Relaxed structures: P2/c YTaO4(010) on Cmcm La3TaO7(110)

2 cells of YTaO4(010) on 1 of La3TaO7(110), with [101] along [1-10]; the film is strained by +0.8% and −3.6% in the plane and +1.4% along its normal. The learned potential PET-MAD placed the film on the substrate, for up to three pairs of terminations. DFT then relaxed up to 6 Å on each side of the interface, with the rest of the substrate held and the rest of the film rigid, and the same atoms of each slab alone.

The interface (18 La, 106 O, 22 Ta and 16 Y atoms), relaxed in r2SCAN+rVV10:
162
Lattice="6.7355 0 0 0 7.7489 0 0 0 56" pbc="T T F"
O 2.303 1.428 6.795
La 1.176 0.002 7.803
La 4.007 2.03 8.055
O 6.221 1.352 8.435
O 3.35 7.594 8.838
O 3.652 4.165 8.946
O 2.603 1.977 10.269
O 1.033 7.422 10.299
O 1.021 4.251 10.463
La 5.808 5.769 10.489
Ta 2.973 0.011 10.744
Ta 2.922 3.9 10.694
La 6.647 1.972 10.754
O 4.886 0.261 11.141
O 3.245 5.852 11.139
O 4.926 3.628 11.203
O 2.577 0.291 12.646
O 2.667 3.633 12.669
O 6.131 5.842 12.695
O 6.365 1.937 13.109
La 1.692 5.812 13.303
La 5.055 0 13.759
La 5.055 3.875 13.759
La 1.682 1.937 14.216
O 3.745 5.812 14.41
O 3.96 1.937 14.73
O 0.796 4.141 14.945
O 0.796 7.482 14.945
O 0.15 1.937 16.476
O 5.224 4.141 16.5
O 5.224 7.482 16.5
La 3.366 5.812 16.715
Ta 0.423 0 16.881
Ta 0.423 3.875 16.881
La 4.216 1.937 17.047
O 2.358 0.267 17.262
O 2.358 3.608 17.262
O 0.696 5.812 17.286
O 0.05 0.267 18.817
O 0.05 3.608 18.817
O 3.622 5.812 19.033
O 3.837 1.937 19.352
La 5.9 5.812 19.547
La 2.527 0 20.003
La 2.527 3.875 20.003
La 5.89 1.937 20.459
O 1.166 5.763 20.727
O 1.451 1.948 21.063
O 4.984 4.164 21.13
O 4.933 7.508 21.118
O 2.651 7.487 22.495
O 2.696 4.094 22.635
O 4.339 1.962 22.673
Ta 4.596 3.891 23.032
La 0.934 5.812 23.033
Ta 4.659 7.747 23.067
La 1.804 1.841 23.264
O 6.542 0.361 23.381
O 6.542 3.511 23.435
O 4.991 5.842 23.493
O 3.775 0.23 24.783
O 4.279 3.779 24.977
O 1.457 5.094 25.283
La 3.538 5.947 25.82
La 6.465 3.695 25.884
O 5.554 5.327 27.066
O 0.813 2.722 28.049
O 4.758 2.605 28.058
O 1.358 6.581 28.054
O 3.986 7.117 28.125
Y 6.013 6.452 28.779
Y 2.795 2.659 29.031
Ta 6.125 2.661 29.297
Ta 2.67 6.638 29.323
O 2.806 4.71 29.855
O 6.155 0.824 29.956
O 6.098 4.529 30.006
O 2.677 0.732 30.08
O 4.489 2.77 30.746
O 0.996 2.615 30.775
O 4.344 6.469 30.755
O 1.152 6.663 30.811
Ta 4.428 4.642 31.422
Ta 1.023 0.762 31.47
Y 4.386 0.744 31.847
Y 1.027 4.638 31.837
O 3.059 4.244 32.618
O 6.401 0.368 32.68
O 2.365 1.134 32.708
O 5.743 5.006 32.677
O 4.747 2.308 33.591
O 0.676 3.074 33.588
O 1.379 6.183 33.591
O 4.044 6.949 33.588
Y 2.712 2.694 34.428
Y 6.08 6.569 34.428
Ta 6.08 2.693 34.836
Ta 2.712 6.567 34.836
O 2.65 0.672 35.541
O 6.136 0.838 35.543
O 6.018 4.546 35.541
O 2.769 4.713 35.543
O 0.967 2.608 36.245
O 4.456 2.778 36.245
O 4.334 6.483 36.245
O 1.088 6.652 36.245
Ta 1.027 0.756 36.952
Ta 4.394 4.63 36.952
Y 4.394 0.756 37.358
Y 1.026 4.631 37.358
O 6.43 0.371 38.197
O 2.36 1.14 38.197
O 3.062 4.246 38.197
O 5.728 5.015 38.197
O 4.747 2.308 39.099
O 0.676 3.074 39.097
O 1.379 6.183 39.099
O 4.044 6.949 39.097
Y 2.712 2.694 39.937
Y 6.08 6.569 39.937
Ta 6.08 2.693 40.345
Ta 2.712 6.567 40.345
O 2.65 0.672 41.049
O 6.018 4.546 41.049
O 6.136 0.838 41.052
O 2.769 4.713 41.052
O 0.967 2.608 41.753
O 4.456 2.778 41.754
O 4.334 6.483 41.753
O 1.088 6.652 41.754
Ta 1.027 0.756 42.46
Ta 4.394 4.63 42.46
Y 4.394 0.756 42.867
Y 1.026 4.631 42.867
O 6.43 0.371 43.706
O 2.36 1.14 43.706
O 3.062 4.246 43.706
O 5.728 5.015 43.706
O 4.73 2.315 44.624
O 0.692 3.07 44.625
O 1.362 6.19 44.624
O 4.06 6.945 44.625
Y 2.712 2.694 45.459
Y 6.08 6.568 45.459
Ta 6.078 2.694 45.842
Ta 2.71 6.568 45.842
O 2.651 0.657 46.52
O 6.13 0.854 46.522
O 6.018 4.531 46.52
O 2.763 4.729 46.522
O 1.008 2.602 47.338
O 4.404 2.785 47.333
O 4.376 6.476 47.338
O 1.037 6.66 47.333
Ta 1.021 0.756 48.072
Ta 4.389 4.63 48.072
Y 4.39 0.757 48.242
Y 1.023 4.631 48.242
O 6.33 0.714 49.226
O 2.449 0.8 49.224
O 2.963 4.588 49.226
O 5.816 4.674 49.224

The strained slab of P2/c YTaO4(010) alone (64 O, 16 Ta and 16 Y atoms), relaxed in r2SCAN+rVV10:
96
Lattice="6.7355 0 0 0 7.7489 0 0 0 34.56" pbc="T T F"
O 4.652 2.642 6.711
O 0.775 2.713 6.71
O 1.285 6.516 6.711
O 4.143 6.587 6.71
Y 2.713 2.678 7.679
Y 6.081 6.552 7.68
Ta 6.082 2.678 7.859
Ta 2.714 6.552 7.858
O 2.698 0.654 8.594
O 6.098 0.827 8.594
O 6.066 4.528 8.594
O 2.73 4.701 8.595
O 0.974 2.583 9.407
O 4.454 2.773 9.408
O 4.342 6.457 9.407
O 1.087 6.647 9.408
Ta 1.03 0.74 10.082
Ta 4.398 4.615 10.082
Y 4.398 0.74 10.465
Y 1.03 4.615 10.465
O 6.417 0.366 11.302
O 2.379 1.114 11.301
O 3.049 4.241 11.302
O 5.747 4.989 11.301
O 4.749 2.294 12.222
O 0.679 3.059 12.22
O 1.382 6.168 12.222
O 4.046 6.934 12.22
Y 2.715 2.679 13.06
Y 6.082 6.554 13.06
Ta 6.082 2.678 13.468
Ta 2.715 6.552 13.468
O 2.653 0.657 14.172
O 6.139 0.823 14.175
O 6.02 4.531 14.172
O 2.771 4.698 14.175
O 0.969 2.593 14.876
O 4.458 2.763 14.876
O 4.337 6.468 14.876
O 1.091 6.637 14.876
Ta 1.029 0.741 15.583
Ta 4.397 4.615 15.583
Y 4.397 0.741 15.99
Y 1.029 4.616 15.99
O 6.432 0.356 16.829
O 2.363 1.125 16.829
O 3.064 4.231 16.829
O 5.73 5 16.829
O 4.749 2.294 17.731
O 0.679 3.059 17.729
O 1.382 6.168 17.731
O 4.046 6.934 17.729
Y 2.715 2.679 18.569
Y 6.082 6.554 18.569
Ta 6.082 2.678 18.977
Ta 2.715 6.552 18.977
O 2.653 0.657 19.681
O 6.139 0.823 19.684
O 6.02 4.531 19.681
O 2.771 4.698 19.684
O 0.969 2.593 20.385
O 4.458 2.763 20.385
O 4.337 6.468 20.385
O 1.091 6.637 20.385
Ta 1.029 0.741 21.092
Ta 4.397 4.615 21.092
Y 4.397 0.741 21.499
Y 1.029 4.616 21.499
O 6.432 0.356 22.337
O 2.363 1.125 22.337
O 3.064 4.231 22.337
O 5.73 5 22.337
O 4.732 2.3 23.256
O 0.695 3.055 23.256
O 1.365 6.175 23.256
O 4.062 6.93 23.256
Y 2.714 2.679 24.091
Y 6.082 6.553 24.091
Ta 6.081 2.679 24.474
Ta 2.713 6.553 24.474
O 2.653 0.642 25.151
O 6.133 0.839 25.153
O 6.021 4.516 25.151
O 2.765 4.714 25.153
O 1.01 2.587 25.97
O 4.407 2.77 25.964
O 4.378 6.461 25.97
O 1.039 6.645 25.964
Ta 1.024 0.741 26.704
Ta 4.391 4.615 26.704
Y 4.393 0.742 26.874
Y 1.025 4.616 26.874
O 6.333 0.699 27.858
O 2.451 0.785 27.856
O 2.965 4.573 27.858
O 5.819 4.659 27.856

The interface (18 La, 106 O, 22 Ta and 16 Y atoms), relaxed in r2SCAN+rVV10:
162
Lattice="6.7355 0 0 0 7.7489 0 0 0 57.6" pbc="T T F"
O 2.215 6.614 7.215
La 3.994 5.746 8.144
La 1.134 7.738 8.628
O 6.074 6.452 8.855
O 3.242 7.333 9.672
O 3.622 4.261 9.769
O 0.943 7.537 11.141
O 2.471 1.951 11.169
O 0.991 4.189 11.316
La 5.865 5.791 11.259
Ta 2.91 3.84 11.525
Ta 2.94 0.029 11.567
La 6.596 2.006 11.701
O 4.851 0.316 11.902
O 4.888 3.607 12.043
O 3.149 5.845 11.993
O 2.59 0.274 13.486
O 2.652 3.614 13.501
O 6.13 5.863 13.567
O 6.365 1.937 13.944
La 1.692 5.812 14.139
La 5.055 0 14.595
La 5.055 3.875 14.595
La 1.682 1.937 15.052
O 3.745 5.812 15.246
O 3.96 1.937 15.565
O 0.796 4.141 15.781
O 0.796 7.482 15.781
O 0.15 1.937 17.312
O 5.224 4.141 17.336
O 5.224 7.482 17.336
La 3.366 5.812 17.551
Ta 0.423 0 17.717
Ta 0.423 3.875 17.717
La 4.216 1.937 17.883
O 2.358 0.267 18.098
O 2.358 3.608 18.098
O 0.696 5.812 18.122
O 0.05 0.267 19.653
O 0.05 3.608 19.653
O 3.622 5.812 19.869
O 3.837 1.937 20.188
La 5.9 5.812 20.383
La 2.527 0 20.839
La 2.527 3.875 20.839
La 5.89 1.937 21.295
O 1.152 5.768 21.617
O 1.451 2.002 21.841
O 4.926 7.488 21.924
O 4.985 4.138 21.992
O 2.683 7.489 23.295
O 4.431 1.963 23.48
O 2.755 4.166 23.631
La 1.026 5.874 23.817
Ta 4.669 3.884 23.92
Ta 4.662 7.687 23.869
O 6.561 0.322 24.142
La 1.739 1.905 24.145
O 6.654 3.675 24.342
O 5.081 5.825 24.284
O 3.759 0.328 25.571
O 4.444 3.427 25.867
O 1.576 2.589 26.504
La 6.516 3.777 26.876
La 3.541 1.709 27.243
O 5.666 2.255 28.314
O 1.461 0.887 29.215
O 0.782 4.761 29.203
O 4.68 4.869 29.232
O 4.085 0.355 29.361
Y 6.11 1.037 29.966
Y 2.74 4.779 30.241
Ta 6.086 4.786 30.43
Ta 2.73 0.8 30.537
O 2.81 2.73 31.059
O 6.155 6.616 31.119
O 6.093 2.937 31.2
O 2.687 6.714 31.27
O 4.476 4.682 31.927
O 0.987 4.832 31.942
O 1.14 0.785 31.963
O 4.347 0.983 31.976
Ta 4.428 2.82 32.618
Ta 1.01 6.682 32.638
Y 1.022 2.812 33.021
Y 4.382 6.695 33.034
O 3.052 3.21 33.81
O 5.744 2.451 33.872
O 2.352 6.312 33.881
O 6.398 7.082 33.855
O 4.039 0.499 34.771
O 1.374 1.265 34.774
O 0.671 4.374 34.771
O 4.742 5.14 34.774
Y 6.074 0.88 35.611
Y 2.707 4.754 35.611
Ta 2.707 0.881 36.019
Ta 6.074 4.755 36.019
O 2.763 2.735 36.726
O 6.013 2.902 36.724
O 6.131 6.61 36.726
O 2.645 6.776 36.724
O 1.083 0.796 37.428
O 4.329 0.966 37.428
O 4.451 4.671 37.428
O 0.961 4.84 37.428
Ta 4.389 2.818 38.135
Ta 1.021 6.692 38.135
Y 1.021 2.817 38.542
Y 4.389 6.692 38.542
O 5.722 2.433 39.38
O 3.056 3.203 39.38
O 2.355 6.308 39.38
O 6.424 7.077 39.38
O 4.039 0.499 40.28
O 1.374 1.265 40.283
O 0.671 4.374 40.28
O 4.742 5.14 40.283
Y 6.074 0.88 41.12
Y 2.707 4.754 41.12
Ta 2.707 0.881 41.528
Ta 6.074 4.755 41.528
O 2.763 2.735 42.235
O 6.013 2.902 42.232
O 6.131 6.61 42.235
O 2.645 6.776 42.232
O 1.083 0.796 42.937
O 4.329 0.966 42.936
O 4.451 4.671 42.937
O 0.961 4.84 42.936
Ta 4.389 2.818 43.644
Ta 1.021 6.692 43.644
Y 1.021 2.817 44.05
Y 4.389 6.692 44.05
O 5.722 2.433 44.889
O 3.056 3.203 44.889
O 2.355 6.308 44.889
O 6.424 7.077 44.889
O 4.054 0.503 45.808
O 1.357 1.258 45.807
O 0.687 4.378 45.808
O 4.724 5.133 45.807
Y 6.074 0.88 46.643
Y 2.707 4.754 46.643
Ta 2.705 0.88 47.025
Ta 6.073 4.755 47.025
O 2.757 2.72 47.705
O 6.013 2.917 47.703
O 6.125 6.594 47.705
O 2.645 6.791 47.703
O 1.031 0.788 48.516
O 4.37 0.972 48.521
O 4.399 4.663 48.516
O 1.002 4.846 48.521
Ta 4.384 2.818 49.255
Ta 1.016 6.692 49.255
Y 1.017 2.817 49.426
Y 4.385 6.691 49.426
O 5.811 2.774 50.407
O 2.957 2.86 50.409
O 2.443 6.648 50.407
O 6.325 6.735 50.409

The interface (18 La, 106 O, 22 Ta and 16 Y atoms), relaxed in r2SCAN+rVV10:
162
Lattice="6.7355 0 0 0 7.7489 0 0 0 56" pbc="T T F"
La 0.929 7.46 7.466
O 6.369 5.897 7.755
O 6.348 1.553 7.957
La 4.2 2.221 7.999
O 3.185 0.122 8.266
O 2.893 4.067 8.335
La 5.823 5.717 9.939
O 1.021 7.399 9.886
O 2.501 1.979 10.008
O 4.817 3.411 10.059
Ta 2.781 3.961 10.23
Ta 2.958 0.047 10.267
La 6.725 1.91 10.348
O 4.858 0.313 10.536
O 0.909 4.203 10.465
O 3.28 5.848 10.559
O 2.607 0.252 12.185
O 2.892 3.675 12.238
O 6.103 5.85 12.337
O 6.365 1.937 12.684
La 1.692 5.812 12.879
La 5.055 0 13.335
La 5.055 3.875 13.335
La 1.682 1.937 13.791
O 3.745 5.812 13.986
O 3.96 1.937 14.305
O 0.796 4.141 14.521
O 0.796 7.482 14.521
O 0.15 1.937 16.052
O 5.224 4.141 16.076
O 5.224 7.482 16.076
La 3.366 5.812 16.291
Ta 0.423 0 16.457
Ta 0.423 3.875 16.457
La 4.216 1.937 16.623
O 2.358 0.267 16.838
O 2.358 3.608 16.838
O 0.696 5.812 16.862
O 0.05 0.267 18.393
O 0.05 3.608 18.393
O 3.622 5.812 18.608
O 3.837 1.937 18.928
La 5.9 5.812 19.122
La 2.527 0 19.579
La 2.527 3.875 19.579
La 5.89 1.937 20.035
O 1.194 5.767 20.23
O 4.838 7.527 20.628
O 1.462 1.965 20.673
O 4.968 4.18 20.749
O 4.266 1.975 22.236
O 2.628 7.39 22.267
O 2.668 4.152 22.417
La 0.768 5.801 22.499
Ta 4.665 0.023 22.61
Ta 4.569 3.874 22.631
O 6.548 0.363 22.754
La 1.784 1.78 23.018
O 6.511 3.465 23.037
O 4.967 5.853 22.978
O 4.011 0.283 24.385
O 4.335 3.901 24.636
O 1.13 5.462 24.793
La 3.245 5.977 24.993
La 6.534 3.592 25.418
O 1.38 2.037 25.739
O 6.638 5.157 27.447
O 2.841 5.401 27.422
O 3.476 0.863 27.489
O 6.012 1.919 27.46
Y 1.424 1.485 27.775
Y 4.739 5.293 28.537
Ta 1.376 5.305 28.606
Ta 4.74 1.395 28.686
O 1.489 3.405 29.184
O 1.269 7.181 29.182
O 4.652 3.302 29.352
O 4.845 7.267 29.384
O 2.933 5.235 30.12
O 6.572 5.348 30.129
O 6.307 1.328 30.156
O 3.196 1.504 30.154
Ta 3.027 3.338 30.776
Ta 6.494 7.249 30.781
Y 6.404 3.324 31.188
Y 3.121 7.253 31.2
O 1.689 2.95 31.998
O 4.382 3.746 31.998
O 5.142 6.837 32.013
O 1.101 7.632 32.001
O 3.43 1.032 32.944
O 6.095 1.798 32.941
O 0.062 4.906 32.944
O 2.727 5.672 32.941
Y 1.395 1.417 33.782
Y 4.763 5.292 33.782
Ta 4.763 1.416 34.189
Ta 1.395 5.291 34.189
O 4.701 3.27 34.894
O 1.452 3.436 34.897
O 1.334 7.144 34.894
O 4.82 7.311 34.897
O 6.385 1.331 35.598
O 3.139 1.501 35.598
O 3.018 5.206 35.598
O 6.507 5.375 35.598
Ta 3.078 3.354 36.305
Ta 6.446 7.228 36.305
Y 6.445 3.354 36.712
Y 3.078 7.229 36.712
O 1.745 2.969 37.55
O 4.411 3.738 37.55
O 5.113 6.843 37.55
O 1.044 7.612 37.55
O 3.43 1.032 38.453
O 6.095 1.798 38.45
O 0.062 4.906 38.453
O 2.727 5.672 38.45
Y 1.395 1.417 39.29
Y 4.763 5.292 39.29
Ta 4.763 1.416 39.698
Ta 1.395 5.291 39.698
O 4.701 3.27 40.403
O 1.452 3.436 40.405
O 1.334 7.144 40.403
O 4.82 7.311 40.405
O 6.385 1.331 41.106
O 3.139 1.501 41.107
O 3.018 5.206 41.106
O 6.507 5.375 41.107
Ta 3.078 3.354 41.814
Ta 6.446 7.228 41.814
Y 6.445 3.354 42.22
Y 3.078 7.229 42.22
O 1.745 2.969 43.059
O 4.411 3.738 43.059
O 5.113 6.843 43.059
O 1.044 7.612 43.059
O 3.413 1.039 43.977
O 6.111 1.794 43.978
O 0.046 4.913 43.977
O 2.743 5.668 43.978
Y 1.395 1.417 44.813
Y 4.763 5.292 44.813
Ta 4.761 1.417 45.195
Ta 1.394 5.291 45.195
O 4.702 3.255 45.873
O 1.446 3.452 45.875
O 1.334 7.129 45.873
O 4.814 7.326 45.875
O 6.427 1.325 46.691
O 3.088 1.509 46.686
O 3.059 5.2 46.691
O 6.455 5.383 46.686
Ta 3.072 3.354 47.425
Ta 6.44 7.228 47.425
Y 6.441 3.354 47.596
Y 3.074 7.229 47.596
O 1.646 3.311 48.579
O 4.5 3.397 48.578
O 5.014 7.186 48.579
O 1.132 7.272 48.578
